Relaxed crystal structures

CuC4N3 (Ima2), relaxed in r2SCAN+D4:
{"group": "Ima2", "cell": {"a": 7.747, "b": 9.982, "c": 5.637}, "sites": [["Cu", "4b", 0.25, 0.1338, 0], ["C", "4b", 0.25, 0.5415, 0.0621], ["C", "4b", 0.25, 0.6177, 0.8544], ["C", "8c", 0.0932, 0.6468, 0.7441], ["N", "4b", 0.25, 0.0256, 0.7306], ["N", "8c", 0.0404, 0.1675, 0.158]]}

CuC4N3 (Pmn21), relaxed in r2SCAN+D4:
{"group": "Pmn2_1", "cell": {"a": 8.315, "b": 8.195, "c": 3.467}, "sites": [["Cu", "2a", 0, 0.2978, 0.377], ["C", "2a", 0, 0.9484, 0.0575], ["C", "2a", 0, 0.7789, 0.0141], ["C", "4b", 0.15, 0.704, 0.9863], ["N", "2a", 0, 0.0895, 0.0947], ["N", "4b", 0.2843, 0.6664, 0.9613]]}

CuC4N3 (P21), relaxed in r2SCAN+D4:
{"group": "P2_1", "cell": {"a": 8.282, "b": 3.531, "c": 8.048, "beta": 106.09}, "sites": [["Cu", "2a", 0.8338, 0.377, 0.3213], ["C", "2a", 0.7336, 0.0616, 0.9566], ["C", "2a", 0.6901, 0.0294, 0.7766], ["C", "2a", 0.8208, 1.0096, 0.6993], ["C", "2a", 0.5195, 1.0063, 0.69], ["N", "2a", 0.7709, 0.0888, 0.1066], ["N", "2a", 0.9408, 0.9919, 0.6513], ["N", "2a", 0.3738, 0.9838, 0.6391]]}

CuC4N3 (P1), relaxed in r2SCAN+D4:
{"group": "P1", "cell": {"a": 3.53, "b": 7.958, "c": 8.275, "alpha": 73.94, "beta": 87.4, "gamma": 82.21}, "sites": [["Cu", "1a", 0, 0, 0], ["Cu", "1a", 0.3662, 0.3674, 0.6699], ["C", "1a", 0.2811, 0.375, 0.0195], ["C", "1a", 0.3013, 0.3684, 0.3193], ["C", "1a", 0.313, 0.4529, 0.1482], ["C", "1a", 0.3544, 0.6321, 0.1017], ["C", "1a", 0.6807, 0.725, 0.5737], ["C", "1a", 0.7739, 0.8969, 0.5296], ["C", "1a", 0.8266, 0.9782, 0.3589], ["C", "1a", 0.8352, 0.9699, 0.6599], ["N", "1a", 0.2623, 0.3289, 0.8986], ["N", "1a", 0.3027, 0.3211, 0.4655], ["N", "1a", 0.3795, 0.7827, 0.0614], ["N", "1a", 0.6064, 0.5811, 0.6111], ["N", "1a", 0.8658, 0.0298, 0.214], ["N", "1a", 0.882, 0.0172, 0.7777]]}

AuC4N3 (P21/m), relaxed in r2SCAN+D4:
{"group": "P2_1/m", "cell": {"a": 8.474, "b": 3.523, "c": 9.504, "beta": 109.02}, "sites": [["Au", "2e", 0.077, 0.25, 0.1433], ["C", "2e", 0.4553, 0.25, 0.2056], ["C", "2e", 0.6245, 0.25, 0.2857], ["C", "2e", 0.6723, 0.25, 0.4426], ["C", "2e", 0.7488, 0.25, 0.2206], ["N", "2e", 0.3115, 0.25, 0.1514], ["N", "2e", 0.7123, 0.25, 0.5714], ["N", "2e", 0.8611, 0.25, 0.1763]]}

AgC4N3 (P21/m), relaxed in r2SCAN+D4:
{"group": "P2_1/m", "cell": {"a": 7.999, "b": 3.609, "c": 8.897, "beta": 107.01}, "sites": [["Ag", "2e", 0.1583, 0.25, 0.163], ["C", "2e", 0.2017, 0.25, 0.5373], ["C", "2e", 0.2015, 0.25, 0.8115], ["C", "2e", 0.29, 0.25, 0.6981], ["C", "2e", 0.4724, 0.25, 0.7462], ["N", "2e", 0.1298, 0.25, 0.908], ["N", "2e", 0.1345, 0.25, 0.4027], ["N", "2e", 0.6248, 0.25, 0.7863]]}

AgC4N3 (P-1), relaxed in r2SCAN+D4:
{"group": "P-1", "cell": {"a": 3.576, "b": 7.998, "c": 8.857, "alpha": 107.07, "beta": 91.08, "gamma": 99.19}, "sites": [["Ag", "2i", 0.1957, 0.3346, 0.3348], ["C", "2i", 0.2271, 0.2934, 0.9614], ["C", "2i", 0.2392, 0.2966, 0.6875], ["C", "2i", 0.2827, 0.2129, 0.8026], ["C", "2i", 0.3582, 0.0399, 0.7568], ["N", "2i", 0.1803, 0.355, 0.0941], ["N", "2i", 0.2052, 0.365, 0.59], ["N", "2i", 0.411, 0.8938, 0.7185]]}

CuC4N3 (P-1), relaxed in r2SCAN+D4:
{"group": "P-1", "cell": {"a": 3.54, "b": 7.827, "c": 8.358, "alpha": 106.48, "beta": 90.12, "gamma": 98.04}, "sites": [["Cu", "2i", 0.2638, 0.3025, 0.3281], ["C", "2i", 0.2266, 0.3026, 0.9775], ["C", "2i", 0.2256, 0.2945, 0.6778], ["C", "2i", 0.277, 0.2219, 0.8089], ["C", "2i", 0.38, 0.0493, 0.7671], ["N", "2i", 0.2032, 0.3461, 0.122], ["N", "2i", 0.1996, 0.3348, 0.5549], ["N", "2i", 0.4579, 0.9039, 0.7312]]}
